Relaxed surfaces of Te5Sr6As2Cd2 (R-3m)

Miller indices refer to the conventional cell with roughly a = 4.6 Å, c = 80.1 Å. A slab's termination, or an adsorbate's site, needn't be the most stable one. Unless it was free, the lattice is the bulk crystal's, which may come from another functional.

A (1 0 -1 13) slab (8 As, 8 Cd, 24 Sr and 20 Te atoms), relaxed in r2SCAN+rVV10:
60
Lattice="4.6123 0 0 -2.3062 31.9305 0 0 0 27.6496" pbc="T T F"
Te 2.306 18.039 8.308
Te 2.306 22.783 8.373
Cd 0 12.144 8.504
As 2.306 13.517 8.499
Sr 0 20.402 8.461
Sr 0 15.718 8.587
Sr 0 25.149 8.64
Te 2.306 27.531 8.59
Te 0 0.349 8.813
Sr 0 29.896 8.862
Te 0 5.103 9.036
Sr 2.306 2.715 9.087
Sr 2.306 7.465 9.332
As 0 9.689 9.448
Cd 2.306 11.006 10.225
Cd 2.306 14.196 11.137
As 0 15.643 11.717
Sr 2.306 17.882 11.679
Te 0 20.266 11.704
Sr 2.306 22.636 11.732
Te 0 25.003 11.908
Sr 2.306 27.375 11.95
Te 0 29.742 12.132
Sr 0 0.186 12.173
Te 2.306 2.553 12.354
Sr 0 4.929 12.399
Te 2.306 7.288 12.585
Sr 0 9.673 12.663
As 2.306 11.915 12.788
Cd 0 13.333 13.317
Cd 0 16.432 14.332
As 2.306 17.85 14.862
Sr 0 20.093 14.987
Te 2.306 22.477 15.064
Sr 0 24.837 15.25
Te 2.306 27.212 15.296
Te 0 0.023 15.518
Sr 0 29.579 15.477
Sr 2.306 2.39 15.7
Te 0 4.762 15.742
Sr 2.306 7.129 15.917
Te 0 9.499 15.946
As 0 14.123 15.933
Sr 2.306 11.883 15.971
Cd 2.306 15.569 16.513
Cd 2.306 18.759 17.425
As 0 20.077 18.202
Sr 2.306 22.3 18.318
Te 0 24.662 18.614
Sr 2.306 27.05 18.563
Te 0 29.416 18.837
Sr 2.306 31.799 18.787
Sr 0 4.616 19.01
Te 2.306 2.234 19.06
Sr 0 14.047 19.063
Cd 0 17.621 19.146
Sr 0 9.363 19.189
As 2.306 16.248 19.15
Te 2.306 6.983 19.276
Te 2.306 11.726 19.342

A (1 0 -1 16) slab (8 As, 8 Cd, 24 Sr and 20 Te atoms), relaxed in r2SCAN+rVV10:
60
Lattice="4.6123 0 0 0 34.2606 0 0 0 26.7073" pbc="T T F"
Te 0 4.451 8.026
As 0 9.092 8.032
Sr 2.306 6.853 8.076
Te 0 33.973 8.232
Sr 2.306 2.099 8.283
Te 0 29.234 8.438
Sr 2.306 31.619 8.494
Cd 2.306 10.245 8.591
Te 0 24.486 8.666
Sr 2.306 26.883 8.707
Te 0 19.761 9.03
Sr 2.306 22.15 8.975
Sr 2.306 17.485 9.491
As 0 15.262 9.653
Cd 2.306 13.919 9.777
As 2.306 11.589 11.052
Sr 0 9.261 11.166
Sr 0 4.582 11.374
Te 2.306 6.933 11.382
Te 2.306 2.225 11.563
Cd 0 12.958 11.642
Sr 0 34.122 11.59
Sr 0 29.397 11.803
Te 2.306 31.76 11.767
Sr 0 24.677 12.026
Te 2.306 27.031 11.97
Cd 0 16.2 12.211
Te 2.306 22.286 12.229
Sr 0 19.94 12.384
As 2.306 17.681 12.615
As 0 14.096 14.093
Sr 2.306 11.837 14.324
Te 0 9.491 14.478
Cd 2.306 15.577 14.496
Te 0 4.745 14.737
Sr 2.306 7.1 14.682
Te 0 0.017 14.94
Sr 2.306 2.38 14.905
Cd 2.306 18.819 15.066
Te 0 29.552 15.144
Sr 2.306 31.915 15.117
Te 0 24.844 15.326
Sr 2.306 27.195 15.334
Sr 2.306 22.516 15.541
As 0 20.188 15.655
Cd 0 17.858 16.93
As 2.306 16.515 17.054
Sr 0 14.292 17.216
Sr 0 9.627 17.733
Te 2.306 12.016 17.678
Sr 0 4.894 18
Te 2.306 7.291 18.042
Cd 0 21.532 18.117
Sr 0 0.158 18.213
Te 2.306 2.543 18.27
Sr 0 29.678 18.424
Te 2.306 32.064 18.475
Sr 0 24.924 18.632
As 2.306 22.685 18.676
Te 2.306 27.326 18.681

A (1 0 -1 10) slab (12 As, 12 Cd, 36 Sr and 30 Te atoms), relaxed in r2SCAN+rVV10:
90
Lattice="9.2247 0 0 0 29.9538 0 0 0 26.1342" pbc="T T F"
Te 9.22 0.35 7.377
Sr 2.102 2.567 8.05
Sr 7.121 2.568 8.074
Te 4.61 4.692 8.243
Te 0.003 4.927 8.369
Sr 6.883 7.124 8.81
Sr 2.343 7.097 8.942
Te 0.004 9.409 9.082
Te 4.608 9.428 9.086
Cd 0.001 16.401 9.206
Cd 4.612 16.396 9.204
As 2.308 17.76 9.304
As 6.918 17.759 9.304
Sr 2.296 11.72 9.589
Sr 6.928 11.717 9.59
Sr 0 19.952 9.608
Sr 4.613 19.954 9.608
Te 2.302 22.291 9.643
Te 6.924 22.292 9.645
As 0 13.875 9.944
As 4.612 13.869 9.941
Sr 0.003 24.62 10.108
Sr 4.611 24.595 10.12
Te 2.331 26.944 10.397
Te 6.896 26.938 10.384
Sr 9.221 29.293 10.477
Cd 2.308 15.096 10.826
Cd 6.917 15.097 10.825
Sr 4.621 29.191 10.944
Te 2.347 1.717 11.185
Te 6.88 1.72 11.2
Sr 4.605 4.111 11.605
Sr 0.012 4.117 11.654
Te 6.911 6.465 11.99
Cd 2.306 18.163 11.993
Cd 6.919 18.164 11.993
Te 2.315 6.432 12.152
Sr 0.015 8.821 12.43
Sr 4.597 8.829 12.448
As 0 19.53 12.691
As 4.613 19.53 12.691
Te 2.304 11.171 12.798
Te 6.92 11.164 12.788
Sr 2.308 21.754 12.962
Sr 6.917 21.756 12.964
Sr 4.614 13.524 13.171
Sr 9.223 13.526 13.173
Te 0.002 24.109 13.337
Te 4.611 24.116 13.346
As 2.306 15.751 13.443
As 6.918 15.751 13.444
Sr 2.291 26.459 13.704
Sr 6.934 26.452 13.686
Te 9.216 28.848 13.982
Cd 0 17.118 14.141
Cd 4.612 17.117 14.141
Te 4.62 28.815 14.145
Sr 2.294 1.209 14.48
Sr 6.926 1.216 14.529
Te 4.65 3.607 14.934
Te 9.184 3.61 14.949
Sr 6.91 6.089 15.19
Cd 4.614 20.184 15.309
Cd 9.223 20.184 15.309
Sr 2.31 5.988 15.657
Te 9.2 8.336 15.737
Te 4.635 8.343 15.751
Sr 2.303 10.661 16.026
Sr 6.92 10.685 16.014
As 2.306 21.406 16.19
As 6.919 21.412 16.193
Te 0.004 12.99 16.491
Te 4.607 12.989 16.489
Sr 2.306 15.328 16.526
Sr 6.917 15.326 16.526
Sr 0.01 23.56 16.545
Sr 4.602 23.563 16.544
As 4.613 17.521 16.83
As 9.223 17.52 16.83
Cd 2.305 18.88 16.928
Cd 6.919 18.884 16.93
Te 6.923 25.853 17.048
Te 2.302 25.871 17.052
Sr 9.188 28.184 17.192
Sr 4.648 28.156 17.324
Te 2.303 0.399 17.765
Te 6.921 0.635 17.891
Sr 0.204 2.76 18.085
Sr 4.41 2.759 18.061
Te 2.311 4.976 18.757

A (0001) slab (2 As, 2 Cd, 6 Sr and 5 Te atoms), relaxed in r2SCAN+rVV10:
15
Lattice="4.6123 0 0 -2.3062 3.9944 0 0 0 40.2747" pbc="T T F"
Cd 0 0 7.913
As 0 2.663 8.42
Sr 2.306 1.331 10.33
Te 0 0 12.291
Sr 0 2.663 14.251
Te 2.306 1.331 16.214
Sr 0 0 18.176
Te 0 2.663 20.137
Sr 2.306 1.331 22.099
Te 0 0 24.061
Sr 0 2.663 26.023
Te 2.306 1.331 27.983
Sr 0 0 29.944
As 0 2.663 31.855
Cd 2.306 1.331 32.362
